Relaxed structures: R-3m RbSmO2(10-14) on P42/mnm TiO2(110)

2 cells of RbSmO2(10-14) on 3 of TiO2(110), with [1-210] along [1-11]; the film is strained by +4.9% and −0.3% in the plane and −1.4% along its normal. The learned potential PET-MAD placed the film on the substrate, for up to three pairs of terminations. DFT then relaxed up to 6 Å on each side of the interface, with the rest of the substrate held and the rest of the film rigid, and the same atoms of each slab alone.

The interface (100 O, 14 Rb, 14 Sm and 36 Ti atoms), relaxed in r2SCAN+rVV10:
164
Lattice="2.9574 6.4877 0 -5.9148 6.4877 0 0 0 50.4" pbc="T T F"
O -5.905 6.484 6.881
O -2.947 6.484 6.881
O 0.01 6.484 6.881
Ti -4.418 6.491 7.943
Ti -1.461 6.491 7.943
Ti 1.497 6.491 7.943
O -1.474 2.026 8.009
O -1.473 4.46 8.015
O 1.485 4.46 8.015
O -4.431 8.514 8.009
O -1.474 8.514 8.009
O -1.473 10.948 8.015
Ti -2.954 3.245 8.337
Ti 0.004 3.245 8.337
Ti -2.954 9.732 8.337
O 0 0.003 9.42
O -2.957 6.491 9.42
O 0 6.491 9.42
O 0 3.242 10.134
O -2.957 9.73 10.134
O 0 9.73 10.134
Ti -5.903 6.487 11.272
Ti -2.946 6.487 11.272
Ti 0.012 6.487 11.272
O -4.437 5.187 11.38
O -1.48 5.187 11.38
O 1.478 5.187 11.38
O -4.437 7.786 11.381
O -1.479 7.786 11.381
O 1.478 7.786 11.381
Ti -1.479 3.243 11.492
Ti 1.478 3.243 11.492
Ti -1.479 9.731 11.492
O -2.957 3.244 12.668
O 0 3.244 12.668
O -2.957 9.732 12.668
O 0 0 13.372
O -2.957 6.488 13.372
O 0 6.488 13.372
O -1.479 1.974 14.642
Ti -2.957 3.244 14.642
Ti 0 3.244 14.642
O -1.479 4.514 14.642
O 1.479 4.514 14.642
Ti -4.436 6.488 14.642
Ti -1.479 6.488 14.642
Ti 1.479 6.488 14.642
O -4.436 8.462 14.642
O -1.479 8.462 14.642
Ti -2.957 9.732 14.642
O -1.479 11.001 14.642
O 0 0 15.912
O -2.957 6.488 15.912
O 0 6.488 15.912
O -2.957 3.244 16.616
O 0 3.244 16.616
O -2.957 9.732 16.616
Ti 0 0 17.886
Ti -1.479 3.244 17.886
Ti 1.479 3.244 17.886
O -4.436 5.218 17.886
O -1.479 5.218 17.886
O 1.479 5.218 17.886
Ti -2.957 6.488 17.886
Ti 0 6.488 17.886
O -4.436 7.758 17.886
O -1.479 7.758 17.886
O 1.479 7.758 17.886
Ti -1.479 9.732 17.886
O -2.957 3.244 19.156
O 0 3.244 19.156
O -2.957 9.732 19.156
O 0 0 19.86
O -2.957 6.488 19.86
O 0 6.488 19.86
Ti -4.442 6.481 21.05
Ti -1.475 6.482 21.04
O -1.477 1.948 21.14
O -1.479 4.535 21.137
O 1.476 4.536 21.136
Ti 1.482 6.481 21.064
O -4.435 8.437 21.145
O -1.48 8.437 21.138
O -1.476 11.024 21.134
Ti -2.953 3.24 21.205
Ti 0 3.24 21.24
Ti -2.958 9.728 21.196
O -2.953 6.481 22.404
O -0.001 6.481 22.428
O 2.955 6.483 22.433
O -2.948 3.235 23.093
O -0.008 3.25 23.112
O -2.959 9.761 23.085
Ti 0.012 0.031 24.241
Ti -2.958 6.504 24.192
Ti -0.006 6.458 24.228
O -1.494 5.264 24.544
O -4.425 7.728 24.481
Ti -4.418 9.749 24.547
Ti -1.482 9.747 24.48
Ti -1.494 3.232 24.565
O -4.427 5.285 24.569
O 1.488 5.273 24.566
O -1.476 7.699 24.56
O 1.471 7.704 24.576
O -2.937 9.691 25.596
O -0.026 9.741 25.62
O 0.002 3.258 25.656
Rb -1.846 8.191 27.847
Rb -3.424 4.91 27.886
O -5.098 7.472 27.99
Sm 0.241 3.233 28.196
O -3.631 10.766 28.204
O -0.476 5.556 28.324
Sm 1.719 6.48 28.304
O -1.94 2.255 28.405
O 0.003 3.35 30.492
O 1.504 6.585 30.521
Rb -4.26 7.229 30.645
Sm -2.179 2.396 30.685
Sm -0.714 5.625 30.668
Rb -2.813 10.454 30.722
O -2.846 4.65 30.855
O -1.366 7.881 30.859
O -0.875 5.764 33.06
O 0.603 9.008 33.06
Rb 0.676 3.066 33.243
Sm -3.019 4.684 33.24
Rb 2.155 6.31 33.243
Sm -1.54 7.928 33.24
O -3.683 6.85 33.423
O -2.204 10.094 33.423
O -3.205 4.84 35.636
O -1.727 8.084 35.636
Rb -1.654 2.142 35.82
Rb -0.175 5.386 35.82
Sm -3.87 7.004 35.817
Sm -2.392 10.248 35.817
O -4.534 9.17 36
O -3.055 12.414 36
O -4.056 7.16 38.213
O -2.578 10.404 38.213
Sm 1.193 2.836 38.394
Rb -2.505 4.462 38.397
Sm 2.672 6.08 38.394
Rb -1.026 7.706 38.397
O -0.949 1.758 38.576
O 0.53 5.002 38.576
O 1.027 2.873 40.686
O 2.505 6.117 40.686
Sm -1.073 1.863 40.891
Sm 0.406 5.106 40.891
Rb -3.437 6.78 40.9
Rb -1.958 10.024 40.9
O -1.733 4.121 41.044
O -0.254 7.365 41.044
O -1.266 1.947 43.138
O 0.213 5.191 43.138
Sm -1.994 4.238 43.201
Sm -0.515 7.482 43.201
O -2.485 6.42 43.415
O -1.007 9.663 43.415
Rb -4.321 9.106 43.654
Rb -2.842 12.35 43.654

The strained slab of R-3m RbSmO2(10-14) alone (28 O, 14 Rb and 14 Sm atoms), relaxed in r2SCAN+rVV10:
56
Lattice="2.9574 6.4877 0 -5.9148 6.4877 0 0 0 28.8" pbc="T T F"
Rb -3.321 4.858 6.486
Rb -1.842 8.102 6.486
O -4.983 7.472 6.671
O -3.504 10.716 6.671
O -1.867 2.256 6.929
Sm 0.363 3.203 6.858
O -0.388 5.5 6.928
Sm 1.842 6.447 6.858
O 0.117 3.312 9.084
O 1.595 6.556 9.084
Sm -2.101 2.359 9.239
Sm -0.622 5.603 9.239
Rb -4.196 7.187 9.274
Rb -2.717 10.431 9.274
O -2.755 4.612 9.418
O -1.276 7.856 9.418
O -2.259 2.487 11.636
O -0.78 5.73 11.636
Rb 0.771 3.033 11.82
Sm -2.924 4.651 11.817
Rb 2.25 6.276 11.82
Sm -1.445 7.895 11.817
O -3.588 6.817 11.999
O -2.109 10.06 11.999
O -3.11 4.806 14.213
O -1.631 8.05 14.213
Rb -1.559 2.109 14.397
Rb -0.08 5.352 14.397
Sm -3.775 6.971 14.393
Sm -2.296 10.214 14.393
O -4.439 9.136 14.576
O -2.96 12.38 14.576
O -3.961 7.126 16.79
O -2.483 10.37 16.79
Rb -2.41 4.428 16.973
Rb -0.931 7.672 16.973
Sm -4.626 9.29 16.97
Sm -3.148 12.534 16.97
O -0.854 1.725 17.153
O 0.625 4.969 17.153
O 1.122 2.839 19.262
O 2.6 6.083 19.262
Sm -0.977 1.829 19.467
Sm 0.501 5.073 19.467
Rb -3.342 6.747 19.476
Rb -1.863 9.991 19.476
O -1.638 4.087 19.62
O -0.159 7.331 19.62
O -1.171 1.914 21.714
O 0.308 5.157 21.714
Sm -1.899 4.204 21.777
Sm -0.42 7.448 21.777
O -2.39 6.386 21.991
O -0.912 9.63 21.991
Rb -4.226 9.072 22.23
Rb -2.747 12.316 22.23
